Relaxed point defects in MoFe14Co (Cmmm)

Each is one defect in a periodic cell, named by the atoms that it adds and removes. Nearby atoms may have rearranged, and its site needn't be the most stable one. Unless it was free, the lattice is the bulk crystal's, which may come from another functional.

One Mo vacancy (Co4Fe56Mo3, net moment 149.1 μB), relaxed in r2SCAN:
63
Lattice="-5.7578 0 8.0765 -5.7578 0 -8.0765 5.7578 -8.1369 0" pbc="T T T"
Fe -2.866 -6.112 -6.05
Fe 0 -6.077 -6.011
Fe -5.758 -2.059 -6.011
Fe -2.892 -2.025 -6.05
Fe -5.758 0 -4.065
Fe -1.446 -6.11 -4.035
Fe 1.446 -6.11 -4.035
Fe -2.879 -4.068 -4.038
Fe 0 -4.068 -4.038
Fe -4.311 -2.027 -4.035
Fe -1.446 -2.027 -4.041
Fe -2.879 0 -4.038
Fe -2.892 -6.112 -2.027
Fe 0 -6.108 -2.037
Fe -7.174 -4.068 -2.027
Fe -4.342 -4.068 -2.027
Fe -1.416 -4.069 -2.027
Fe 1.416 -4.069 -2.027
Fe -5.758 -2.029 -2.037
Fe -2.866 -2.025 -2.027
Fe -7.231 0 -2.041
Fe -4.284 0 -2.041
Fe -10.127 0 -1.91
Fe -1.388 0 -1.91
Fe -4.398 -6.221 0
Fe 4.398 -6.221 0
Fe -1.439 -6.093 0
Fe 1.439 -6.093 0
Co -5.758 -4.094 0
Mo -2.879 -4.068 0
Mo 2.879 -4.068 0
Co 0 -4.042 0
Fe -7.197 -2.044 0
Fe -4.318 -2.044 0
Fe -10.155 -1.916 0
Fe -1.36 -1.916 0
Co -8.615 0 0
Mo -5.758 0 0
Co -2.901 0 0
Fe -10.127 0 1.91
Fe -1.388 0 1.91
Fe -2.892 -6.112 2.027
Fe 0 -6.108 2.037
Fe -7.174 -4.068 2.027
Fe -4.342 -4.068 2.027
Fe -1.416 -4.069 2.027
Fe 1.416 -4.069 2.027
Fe -5.758 -2.029 2.037
Fe -2.866 -2.025 2.027
Fe -7.231 0 2.041
Fe -4.284 0 2.041
Fe -1.446 -6.11 4.035
Fe 1.446 -6.11 4.035
Fe -2.879 -4.068 4.038
Fe 0 -4.068 4.038
Fe -4.311 -2.027 4.035
Fe -1.446 -2.027 4.041
Fe -2.879 0 4.038
Fe -5.758 0 4.065
Fe -2.866 -6.112 6.05
Fe 0 -6.077 6.011
Fe -5.758 -2.059 6.011
Fe -2.892 -2.025 6.05

One Fe vacancy (Co4Fe55Mo4, net moment 145.9 μB), relaxed in r2SCAN:
63
Lattice="-5.7578 0 8.0765 -5.7578 0 -8.0765 5.7578 -8.1369 0" pbc="T T T"
Fe -2.871 -6.113 -6.052
Fe -4.354 -0.025 -6.123
Fe -0.009 -6.082 -6.01
Fe -5.756 -2.061 -6.006
Fe -2.892 -2.031 -6.044
Fe -5.753 -0.007 -4.061
Fe -1.439 -6.115 -4.045
Fe 1.445 -6.115 -4.033
Fe -2.879 -4.072 -4.042
Fe -0.001 -4.069 -4.035
Fe -4.309 -2.032 -4.03
Fe -1.444 -2.033 -4.039
Fe -2.87 -0.006 -4.025
Fe -2.867 -6.126 -2.059
Fe 0.002 -6.109 -2.038
Fe -7.179 -4.069 -2.031
Fe -4.348 -4.062 -2.047
Fe -1.418 -4.074 -2.029
Fe 1.413 -4.069 -2.027
Fe -5.758 -2.027 -2.039
Fe -2.861 -2.024 -2.026
Fe -7.223 -0.011 -2.047
Fe -4.283 -0.002 -2.036
Fe 4.379 -8.135 -1.905
Mo 0.001 -8.132 0
Co 2.855 -8.133 0
Mo -4.388 -6.198 0
Fe 4.356 -6.201 0
Fe -1.424 -6.101 0
Fe 1.433 -6.09 0
Co -5.789 -4.053 0
Mo -2.893 -4.086 0
Mo 2.868 -4.067 0
Co -0.004 -4.042 0
Fe -7.2 -2.044 0
Fe -4.32 -2.04 0
Fe -10.164 -1.907 0
Fe -1.355 -1.912 0
Co -8.595 -0.032 0
Fe 4.379 -8.135 1.905
Fe 0.002 -6.109 2.038
Fe -7.179 -4.069 2.031
Fe -4.348 -4.062 2.047
Fe -1.418 -4.074 2.029
Fe 1.413 -4.069 2.027
Fe -5.758 -2.027 2.039
Fe -2.861 -2.024 2.026
Fe -7.223 -0.011 2.047
Fe -4.283 -0.002 2.036
Fe -2.867 -6.126 2.059
Fe -1.439 -6.115 4.045
Fe 1.445 -6.115 4.033
Fe -2.879 -4.072 4.042
Fe -0.001 -4.069 4.035
Fe -4.309 -2.032 4.03
Fe -1.444 -2.033 4.039
Fe -2.87 -0.006 4.025
Fe -5.753 -0.007 4.061
Fe -0.009 -6.082 6.01
Fe -5.756 -2.061 6.006
Fe -2.892 -2.031 6.044
Fe -2.871 -6.113 6.052
Fe -4.354 -0.025 6.123

One Co vacancy (Co3Fe56Mo4, net moment 144.5 μB), relaxed in r2SCAN:
63
Lattice="-5.7578 0 8.0765 -5.7578 0 -8.0765 5.7578 -8.1369 0" pbc="T T T"
Fe -2.872 -6.099 -6.056
Fe -0.007 -6.113 -6.041
Fe -5.765 -2.023 -6.041
Fe -5.761 0 -4.052
Fe -1.46 -6.112 -4.031
Fe 1.439 -6.103 -4.037
Fe -2.878 -4.064 -4.041
Fe -0.009 -4.077 -4.04
Fe -4.319 -2.034 -4.037
Fe -2.875 0 -4.032
Fe -2.962 -6.212 -2.025
Fe -0.004 -6.104 -2.037
Fe -7.175 -4.054 -2.044
Fe -4.355 -4.083 -2.039
Fe -1.417 -4.082 -2.044
Fe 1.403 -4.054 -2.039
Fe -5.761 -2.033 -2.037
Fe -2.877 -2.05 -2.035
Fe -7.163 0 -2.049
Fe -4.289 0 -2.035
Fe -1.512 0 -2.008
Mo -11.454 0 -0.075
Fe -8.679 0 -0.077
Fe -4.344 -6.079 0.037
Fe -1.445 -6.104 -0.008
Fe 1.438 -6.1 -0.003
Co -5.766 -4.066 -0.009
Mo -2.882 -4.079 -0.007
Co -0.008 -4.071 -0.009
Fe 1.414 -2.058 0.037
Fe -7.202 -2.032 -0.008
Fe -4.32 -2.037 -0.003
Fe -1.433 -2.034 -0.013
Mo -5.766 0 0.006
Co -2.883 0 0.003
Fe -2.873 -6.117 2.029
Fe -0.003 -6.109 2.032
Fe -7.17 -4.066 2.031
Fe -4.353 -4.074 2.028
Fe -1.412 -4.071 2.031
Fe 1.405 -4.063 2.028
Fe -8.631 -2.02 2.029
Fe -5.76 -2.028 2.032
Fe -2.872 -2.038 2.02
Fe -10.05 0 2.039
Fe -1.462 0 2.013
Fe -7.203 0 2.073
Fe -4.289 0 2.06
Fe -1.429 -6.109 4.048
Fe 1.439 -6.058 3.994
Fe -2.878 -4.073 4.036
Fe -0.009 -4.06 4.036
Fe -4.319 -2.079 3.994
Fe -7.187 -2.028 4.048
Fe -1.46 -2.025 4.046
Fe -2.944 0 4.119
Fe -5.67 0 4.172
Fe 0.043 -6.162 6.03
Fe -2.877 -6.087 6.041
Fe -5.715 -1.975 6.03
Fe -2.962 -1.925 6.052
Fe -1.433 -6.103 8.063
Mo -2.882 -4.058 8.07
